Relaxed surfaces of LaSb3Se6 (P21/m)

Miller indices refer to the conventional cell with roughly a = 12.2 Å, b = 4.1 Å, c = 12.4 Å, beta = 106.7°. A slab's termination, or an adsorbate's site, needn't be the most stable one. Unless it was free, the lattice is the bulk crystal's, which may come from another functional.

A (10-1) slab (2 La, 6 Sb and 12 Se atoms), relaxed in RPBE:
20
Lattice="4.0485 0 0 0 14.8161 0 0 0 26.2737" pbc="T T F"
Sb 1.012 9.364 7.762
Se 3.036 7.681 8.312
Se 1.012 2.962 9.779
Se 1.012 10.684 9.94
Sb 3.036 4.736 10.577
Se 3.036 14.718 11.283
Se 1.012 6.783 11.639
La 3.036 9.031 11.658
Sb 1.012 1.494 12.153
Se 3.036 3.9 13.064
Se 1.012 10.893 13.21
Sb 3.036 13.299 14.121
La 1.012 5.761 14.616
Se 3.036 8.009 14.635
Se 1.012 0.075 14.991
Sb 1.012 10.057 15.697
Se 3.036 4.108 16.334
Se 3.036 11.831 16.495
Se 1.012 7.112 17.961
Sb 3.036 5.429 18.512

A (10-1) slab with N added as an adsorbate (4 La, 1 N, 12 Sb and 24 Se atoms, net moment 1 μB), relaxed in RPBE with the first 30 atoms held:
41
Lattice="8.097 0 0 0 14.8161 0 0 0 26.2737" pbc="T T F"
Sb 1.012 9.364 6.512
Sb 5.061 9.364 6.512
Se 3.036 7.681 7.062
Se 7.085 7.681 7.062
Se 1.012 2.962 8.529
Se 5.061 2.962 8.529
Se 1.012 10.684 8.69
Se 5.061 10.684 8.69
Sb 3.036 4.736 9.327
Sb 7.085 4.736 9.327
Se 3.036 14.718 10.033
Se 7.085 14.718 10.033
Se 1.012 6.783 10.389
Se 5.061 6.783 10.389
La 3.036 9.031 10.408
La 7.085 9.031 10.408
Sb 1.012 1.494 10.903
Sb 5.061 1.494 10.903
Se 3.036 3.9 11.814
Se 7.085 3.9 11.814
Se 1.012 10.893 11.96
Se 5.061 10.893 11.96
Sb 3.036 13.299 12.871
Sb 7.085 13.299 12.871
La 1.012 5.761 13.366
La 5.061 5.761 13.366
Se 3.036 8.009 13.385
Se 7.085 8.009 13.385
Se 1.012 0.075 13.741
Se 5.061 0.075 13.741
Sb 1.007 10.056 14.445
Sb 5.072 10.057 14.445
N 7.085 4.847 14.602
Se 3.031 4.141 15.168
Se 3.037 11.824 15.24
Se 7.086 11.824 15.246
Se 7.068 3.866 16.037
Se 0.968 7.09 16.842
Se 5.073 7.095 16.847
Sb 3.022 5.418 17.375
Sb 7.068 5.808 18.036

A (10-1) slab with N added as an adsorbate (4 La, 1 N, 12 Sb and 24 Se atoms, net moment 1 μB), relaxed in RPBE with the first 30 atoms held:
41
Lattice="8.097 0 0 0 14.8161 0 0 0 26.2737" pbc="T T F"
Sb 1.012 9.364 6.512
Sb 5.061 9.364 6.512
Se 3.036 7.681 7.062
Se 7.085 7.681 7.062
Se 1.012 2.962 8.529
Se 5.061 2.962 8.529
Se 1.012 10.684 8.69
Se 5.061 10.684 8.69
Sb 3.036 4.736 9.327
Sb 7.085 4.736 9.327
Se 3.036 14.718 10.033
Se 7.085 14.718 10.033
Se 1.012 6.783 10.389
Se 5.061 6.783 10.389
La 3.036 9.031 10.408
La 7.085 9.031 10.408
Sb 1.012 1.494 10.903
Sb 5.061 1.494 10.903
Se 3.036 3.9 11.814
Se 7.085 3.9 11.814
Se 1.012 10.893 11.96
Se 5.061 10.893 11.96
Sb 3.036 13.299 12.871
Sb 7.085 13.299 12.871
La 1.012 5.761 13.366
La 5.061 5.761 13.366
Se 3.036 8.009 13.385
Se 7.085 8.009 13.385
Se 1.012 0.075 13.741
Se 5.061 0.075 13.741
Sb 5.059 10.019 14.436
Sb 1.006 10.105 14.46
Se 7.076 4.078 14.991
Se 3.007 4.271 15.196
Se 3.04 11.826 15.244
Se 7.079 11.83 15.245
Se 5.224 7.125 16.687
Se 0.959 7.199 16.91
Sb 6.553 4.933 17.366
Sb 3.077 5.657 17.356
N 0.36 5.687 17.747

A (10-1) slab with N added as an adsorbate (4 La, 1 N, 12 Sb and 24 Se atoms, net moment 1 μB), relaxed in RPBE with the first 30 atoms held:
41
Lattice="8.097 0 0 0 14.8161 0 0 0 26.2737" pbc="T T F"
Sb 1.012 9.364 6.512
Sb 5.061 9.364 6.512
Se 3.036 7.681 7.062
Se 7.085 7.681 7.062
Se 1.012 2.962 8.529
Se 5.061 2.962 8.529
Se 1.012 10.684 8.69
Se 5.061 10.684 8.69
Sb 3.036 4.736 9.327
Sb 7.085 4.736 9.327
Se 3.036 14.718 10.033
Se 7.085 14.718 10.033
Se 1.012 6.783 10.389
Se 5.061 6.783 10.389
La 3.036 9.031 10.408
La 7.085 9.031 10.408
Sb 1.012 1.494 10.903
Sb 5.061 1.494 10.903
Se 3.036 3.9 11.814
Se 7.085 3.9 11.814
Se 1.012 10.893 11.96
Se 5.061 10.893 11.96
Sb 3.036 13.299 12.871
Sb 7.085 13.299 12.871
La 1.012 5.761 13.366
La 5.061 5.761 13.366
Se 3.036 8.009 13.385
Se 7.085 8.009 13.385
Se 1.012 0.075 13.741
Se 5.061 0.075 13.741
Sb 0.792 9.901 14.444
Sb 5.052 10.008 14.475
Se 3.038 4.124 15.083
Se 7.085 4.135 15.096
N 7.018 10.726 15.195
Se 3.098 11.834 15.237
Se 7.147 12.542 15.503
Se 1.01 7.147 16.706
Se 5.052 7.142 16.684
Sb 3.035 5.458 17.253
Sb 7.079 5.471 17.265

A (10-1) slab with N added as an adsorbate (4 La, 1 N, 12 Sb and 24 Se atoms), relaxed in RPBE with the first 30 atoms held:
41
Lattice="8.097 0 0 0 14.8161 0 0 0 26.2737" pbc="T T F"
Sb 1.012 9.364 6.512
Sb 5.061 9.364 6.512
Se 3.036 7.681 7.062
Se 7.085 7.681 7.062
Se 1.012 2.962 8.529
Se 5.061 2.962 8.529
Se 1.012 10.684 8.69
Se 5.061 10.684 8.69
Sb 3.036 4.736 9.327
Sb 7.085 4.736 9.327
Se 3.036 14.718 10.033
Se 7.085 14.718 10.033
Se 1.012 6.783 10.389
Se 5.061 6.783 10.389
La 3.036 9.031 10.408
La 7.085 9.031 10.408
Sb 1.012 1.494 10.903
Sb 5.061 1.494 10.903
Se 3.036 3.9 11.814
Se 7.085 3.9 11.814
Se 1.012 10.893 11.96
Se 5.061 10.893 11.96
Sb 3.036 13.299 12.871
Sb 7.085 13.299 12.871
La 1.012 5.761 13.366
La 5.061 5.761 13.366
Se 3.036 8.009 13.385
Se 7.085 8.009 13.385
Se 1.012 0.075 13.741
Se 5.061 0.075 13.741
Sb 5.061 10.027 14.443
Sb 1.013 10.111 14.468
N 0.944 3.818 14.663
Se 3.045 11.832 15.249
Se 7.077 11.832 15.249
Se 2.608 3.715 15.493
Se 7.364 3.812 15.481
Se 1.024 7.178 16.454
Se 5.011 5.985 16.622
Sb 2.542 5.386 17.598
Sb 7.495 5.47 17.594

A (10-1) slab (4 La, 12 Sb and 24 Se atoms), relaxed in RPBE with the first 30 atoms held:
40
Lattice="8.097 0 0 0 14.8161 0 0 0 26.2737" pbc="T T F"
Sb 1.012 9.364 6.512
Sb 5.061 9.364 6.512
Se 3.036 7.681 7.062
Se 7.085 7.681 7.062
Se 1.012 2.962 8.529
Se 5.061 2.962 8.529
Se 1.012 10.684 8.69
Se 5.061 10.684 8.69
Sb 3.036 4.736 9.327
Sb 7.085 4.736 9.327
Se 3.036 14.718 10.033
Se 7.085 14.718 10.033
Se 1.012 6.783 10.389
Se 5.061 6.783 10.389
La 3.036 9.031 10.408
La 7.085 9.031 10.408
Sb 1.012 1.494 10.903
Sb 5.061 1.494 10.903
Se 3.036 3.9 11.814
Se 7.085 3.9 11.814
Se 1.012 10.893 11.96
Se 5.061 10.893 11.96
Sb 3.036 13.299 12.871
Sb 7.085 13.299 12.871
La 1.012 5.761 13.366
La 5.061 5.761 13.366
Se 3.036 8.009 13.385
Se 7.085 8.009 13.385
Se 1.012 0.075 13.741
Se 5.061 0.075 13.741
Sb 1.011 10.06 14.451
Sb 5.06 10.06 14.45
Se 3.036 4.115 15.083
Se 7.084 4.116 15.084
Se 3.036 11.827 15.244
Se 7.084 11.828 15.244
Se 1.013 7.117 16.7
Se 5.059 7.117 16.702
Sb 3.036 5.437 17.259
Sb 7.085 5.438 17.261

A (10-1) slab with C added as an adsorbate (1 C, 4 La, 12 Sb and 24 Se atoms), relaxed in RPBE with the first 30 atoms held:
41
Lattice="8.097 0 0 0 14.8161 0 0 0 26.2737" pbc="T T F"
Sb 1.012 9.364 6.512
Sb 5.061 9.364 6.512
Se 3.036 7.681 7.062
Se 7.085 7.681 7.062
Se 1.012 2.962 8.529
Se 5.061 2.962 8.529
Se 1.012 10.684 8.69
Se 5.061 10.684 8.69
Sb 3.036 4.736 9.327
Sb 7.085 4.736 9.327
Se 3.036 14.718 10.033
Se 7.085 14.718 10.033
Se 1.012 6.783 10.389
Se 5.061 6.783 10.389
La 3.036 9.031 10.408
La 7.085 9.031 10.408
Sb 1.012 1.494 10.903
Sb 5.061 1.494 10.903
Se 3.036 3.9 11.814
Se 7.085 3.9 11.814
Se 1.012 10.893 11.96
Se 5.061 10.893 11.96
Sb 3.036 13.299 12.871
Sb 7.085 13.299 12.871
La 1.012 5.761 13.366
La 5.061 5.761 13.366
Se 3.036 8.009 13.385
Se 7.085 8.009 13.385
Se 1.012 0.075 13.741
Se 5.061 0.075 13.741
Sb 0.999 9.977 14.439
Sb 5.052 10.119 14.474
Se 3.132 4.024 15.02
Se 6.926 4.144 15.161
Se 3.026 11.824 15.242
Se 7.089 11.823 15.245
Se 1.174 6.954 16.524
Se 5.115 7.207 16.484
C 6.185 5.011 16.65
Sb 4.011 4.918 17.239
Sb 7.311 6.406 17.935

A (10-1) slab with C added as an adsorbate (1 C, 4 La, 12 Sb and 24 Se atoms), relaxed in RPBE with the first 30 atoms held:
41
Lattice="8.097 0 0 0 14.8161 0 0 0 26.2737" pbc="T T F"
Sb 1.012 9.364 6.512
Sb 5.061 9.364 6.512
Se 3.036 7.681 7.062
Se 7.085 7.681 7.062
Se 1.012 2.962 8.529
Se 5.061 2.962 8.529
Se 1.012 10.684 8.69
Se 5.061 10.684 8.69
Sb 3.036 4.736 9.327
Sb 7.085 4.736 9.327
Se 3.036 14.718 10.033
Se 7.085 14.718 10.033
Se 1.012 6.783 10.389
Se 5.061 6.783 10.389
La 3.036 9.031 10.408
La 7.085 9.031 10.408
Sb 1.012 1.494 10.903
Sb 5.061 1.494 10.903
Se 3.036 3.9 11.814
Se 7.085 3.9 11.814
Se 1.012 10.893 11.96
Se 5.061 10.893 11.96
Sb 3.036 13.299 12.871
Sb 7.085 13.299 12.871
La 1.012 5.761 13.366
La 5.061 5.761 13.366
Se 3.036 8.009 13.385
Se 7.085 8.009 13.385
Se 1.012 0.075 13.741
Se 5.061 0.075 13.741
Sb 5.063 10.031 14.446
Sb 1.014 10.066 14.475
Se 2.985 4.203 15.112
Se 7.133 4.19 15.098
Se 3.029 11.819 15.243
Se 7.095 11.819 15.244
Se 5.078 7.217 16.616
C 1.02 6.823 16.921
Sb 2.945 5.637 17.238
Sb 7.2 5.615 17.227
Se 0.985 8.613 17.21

A (10-1) slab with C added as an adsorbate (1 C, 4 La, 12 Sb and 24 Se atoms, net moment 2 μB), relaxed in RPBE with the first 30 atoms held:
41
Lattice="8.097 0 0 0 14.8161 0 0 0 26.2737" pbc="T T F"
Sb 1.012 9.364 6.512
Sb 5.061 9.364 6.512
Se 3.036 7.681 7.062
Se 7.085 7.681 7.062
Se 1.012 2.962 8.529
Se 5.061 2.962 8.529
Se 1.012 10.684 8.69
Se 5.061 10.684 8.69
Sb 3.036 4.736 9.327
Sb 7.085 4.736 9.327
Se 3.036 14.718 10.033
Se 7.085 14.718 10.033
Se 1.012 6.783 10.389
Se 5.061 6.783 10.389
La 3.036 9.031 10.408
La 7.085 9.031 10.408
Sb 1.012 1.494 10.903
Sb 5.061 1.494 10.903
Se 3.036 3.9 11.814
Se 7.085 3.9 11.814
Se 1.012 10.893 11.96
Se 5.061 10.893 11.96
Sb 3.036 13.299 12.871
Sb 7.085 13.299 12.871
La 1.012 5.761 13.366
La 5.061 5.761 13.366
Se 3.036 8.009 13.385
Se 7.085 8.009 13.385
Se 1.012 0.075 13.741
Se 5.061 0.075 13.741
Sb 0.841 10.185 14.447
Sb 5.185 10.19 14.453
C 7.077 11.667 14.729
Se 3.037 4.115 15.089
Se 7.087 4.118 15.091
Se 3.034 11.869 15.233
Se 7.07 12.43 16.401
Se 5.06 7.14 16.646
Se 1.007 7.142 16.651
Sb 3.035 5.476 17.243
Sb 7.083 5.475 17.248

A (10-1) slab with C added as an adsorbate (1 C, 4 La, 12 Sb and 24 Se atoms), relaxed in RPBE with the first 30 atoms held:
41
Lattice="8.097 0 0 0 14.8161 0 0 0 26.2737" pbc="T T F"
Sb 1.012 9.364 6.512
Sb 5.061 9.364 6.512
Se 3.036 7.681 7.062
Se 7.085 7.681 7.062
Se 1.012 2.962 8.529
Se 5.061 2.962 8.529
Se 1.012 10.684 8.69
Se 5.061 10.684 8.69
Sb 3.036 4.736 9.327
Sb 7.085 4.736 9.327
Se 3.036 14.718 10.033
Se 7.085 14.718 10.033
Se 1.012 6.783 10.389
Se 5.061 6.783 10.389
La 3.036 9.031 10.408
La 7.085 9.031 10.408
Sb 1.012 1.494 10.903
Sb 5.061 1.494 10.903
Se 3.036 3.9 11.814
Se 7.085 3.9 11.814
Se 1.012 10.893 11.96
Se 5.061 10.893 11.96
Sb 3.036 13.299 12.871
Sb 7.085 13.299 12.871
La 1.012 5.761 13.366
La 5.061 5.761 13.366
Se 3.036 8.009 13.385
Se 7.085 8.009 13.385
Se 1.012 0.075 13.741
Se 5.061 0.075 13.741
Sb 1.032 10.072 14.456
Sb 5.063 10.055 14.455
Se 7.098 4.28 15.165
Se 3.02 4.352 15.193
Se 3.043 11.835 15.242
Se 7.086 11.829 15.239
C 2.059 7.458 17.075
Se 0.298 7.57 17.256
Sb 2.971 5.512 17.507
Se 5.146 6.944 17.477
Sb 7.009 5.145 17.596

A (10-1) slab with C added as an adsorbate (1 C, 4 La, 12 Sb and 24 Se atoms), relaxed in RPBE with the first 30 atoms held:
41
Lattice="8.097 0 0 0 14.8161 0 0 0 26.2737" pbc="T T F"
Sb 1.012 9.364 6.512
Sb 5.061 9.364 6.512
Se 3.036 7.681 7.062
Se 7.085 7.681 7.062
Se 1.012 2.962 8.529
Se 5.061 2.962 8.529
Se 1.012 10.684 8.69
Se 5.061 10.684 8.69
Sb 3.036 4.736 9.327
Sb 7.085 4.736 9.327
Se 3.036 14.718 10.033
Se 7.085 14.718 10.033
Se 1.012 6.783 10.389
Se 5.061 6.783 10.389
La 3.036 9.031 10.408
La 7.085 9.031 10.408
Sb 1.012 1.494 10.903
Sb 5.061 1.494 10.903
Se 3.036 3.9 11.814
Se 7.085 3.9 11.814
Se 1.012 10.893 11.96
Se 5.061 10.893 11.96
Sb 3.036 13.299 12.871
Sb 7.085 13.299 12.871
La 1.012 5.761 13.366
La 5.061 5.761 13.366
Se 3.036 8.009 13.385
Se 7.085 8.009 13.385
Se 1.012 0.075 13.741
Se 5.061 0.075 13.741
Sb 1.091 10.034 14.489
Sb 5.112 10.048 14.451
Se 7.039 4.255 15.14
Se 3.083 4.278 15.159
Se 3.055 11.816 15.247
Se 7.097 11.82 15.246
C 1.66 9.278 16.921
Se 5.097 7.366 16.975
Sb 6.546 5.238 17.467
Sb 3.607 5.272 17.475
Se 0.646 9.573 18.262

A (10-1) slab with H added as an adsorbate (1 H, 4 La, 12 Sb and 24 Se atoms), relaxed in RPBE with the first 30 atoms held:
41
Lattice="8.097 0 0 0 14.8161 0 0 0 26.2737" pbc="T T F"
Sb 1.012 9.364 6.512
Sb 5.061 9.364 6.512
Se 3.036 7.681 7.062
Se 7.085 7.681 7.062
Se 1.012 2.962 8.529
Se 5.061 2.962 8.529
Se 1.012 10.684 8.69
Se 5.061 10.684 8.69
Sb 3.036 4.736 9.327
Sb 7.085 4.736 9.327
Se 3.036 14.718 10.033
Se 7.085 14.718 10.033
Se 1.012 6.783 10.389
Se 5.061 6.783 10.389
La 3.036 9.031 10.408
La 7.085 9.031 10.408
Sb 1.012 1.494 10.903
Sb 5.061 1.494 10.903
Se 3.036 3.9 11.814
Se 7.085 3.9 11.814
Se 1.012 10.893 11.96
Se 5.061 10.893 11.96
Sb 3.036 13.299 12.871
Sb 7.085 13.299 12.871
La 1.012 5.761 13.366
La 5.061 5.761 13.366
Se 3.036 8.009 13.385
Se 7.085 8.009 13.385
Se 1.012 0.075 13.741
Se 5.061 0.075 13.741
Sb 4.855 9.73 14.323
Sb 1.013 10.077 14.482
Se 3.031 4.214 15.071
Se 7.093 4.203 15.057
Se 3.058 11.714 15.238
Se 7.234 11.958 15.499
H 0.235 12.927 15.75
Se 1.011 7.23 16.637
Se 5.044 7.217 16.679
Sb 3.008 5.595 17.25
Sb 7.101 5.599 17.226

A (10-1) slab with H added as an adsorbate (1 H, 4 La, 12 Sb and 24 Se atoms), relaxed in RPBE with the first 30 atoms held:
41
Lattice="8.097 0 0 0 14.8161 0 0 0 26.2737" pbc="T T F"
Sb 1.012 9.364 6.512
Sb 5.061 9.364 6.512
Se 3.036 7.681 7.062
Se 7.085 7.681 7.062
Se 1.012 2.962 8.529
Se 5.061 2.962 8.529
Se 1.012 10.684 8.69
Se 5.061 10.684 8.69
Sb 3.036 4.736 9.327
Sb 7.085 4.736 9.327
Se 3.036 14.718 10.033
Se 7.085 14.718 10.033
Se 1.012 6.783 10.389
Se 5.061 6.783 10.389
La 3.036 9.031 10.408
La 7.085 9.031 10.408
Sb 1.012 1.494 10.903
Sb 5.061 1.494 10.903
Se 3.036 3.9 11.814
Se 7.085 3.9 11.814
Se 1.012 10.893 11.96
Se 5.061 10.893 11.96
Sb 3.036 13.299 12.871
Sb 7.085 13.299 12.871
La 1.012 5.761 13.366
La 5.061 5.761 13.366
Se 3.036 8.009 13.385
Se 7.085 8.009 13.385
Se 1.012 0.075 13.741
Se 5.061 0.075 13.741
Sb 5.094 9.992 14.446
Sb 1.041 10.083 14.46
Se 2.984 4.052 14.975
Se 7.078 4.091 14.981
Se 3.046 11.83 15.229
Se 7.098 11.827 15.229
Se 5.089 7.185 16.316
Se 1.005 7.083 16.594
Sb 6.948 5.612 17.068
Sb 2.606 5.108 17.3
H 1.157 4.133 17.643

A (10-1) slab with H added as an adsorbate (1 H, 4 La, 12 Sb and 24 Se atoms, net moment 0.6 μB), relaxed in RPBE with the first 30 atoms held:
41
Lattice="8.097 0 0 0 14.8161 0 0 0 26.2737" pbc="T T F"
Sb 1.012 9.364 6.512
Sb 5.061 9.364 6.512
Se 3.036 7.681 7.062
Se 7.085 7.681 7.062
Se 1.012 2.962 8.529
Se 5.061 2.962 8.529
Se 1.012 10.684 8.69
Se 5.061 10.684 8.69
Sb 3.036 4.736 9.327
Sb 7.085 4.736 9.327
Se 3.036 14.718 10.033
Se 7.085 14.718 10.033
Se 1.012 6.783 10.389
Se 5.061 6.783 10.389
La 3.036 9.031 10.408
La 7.085 9.031 10.408
Sb 1.012 1.494 10.903
Sb 5.061 1.494 10.903
Se 3.036 3.9 11.814
Se 7.085 3.9 11.814
Se 1.012 10.893 11.96
Se 5.061 10.893 11.96
Sb 3.036 13.299 12.871
Sb 7.085 13.299 12.871
La 1.012 5.761 13.366
La 5.061 5.761 13.366
Se 3.036 8.009 13.385
Se 7.085 8.009 13.385
Se 1.012 0.075 13.741
Se 5.061 0.075 13.741
Sb 5.108 10.106 14.479
Sb 0.938 10.204 14.5
H 2.356 7.719 14.765
Se 3.069 4.206 15.08
Se 7.104 4.215 15.088
Se 3.037 11.865 15.274
Se 7.063 11.875 15.32
Se 1.21 7.249 16.624
Se 5.094 7.25 16.638
Sb 7.137 5.68 17.198
Sb 3.161 5.567 17.266
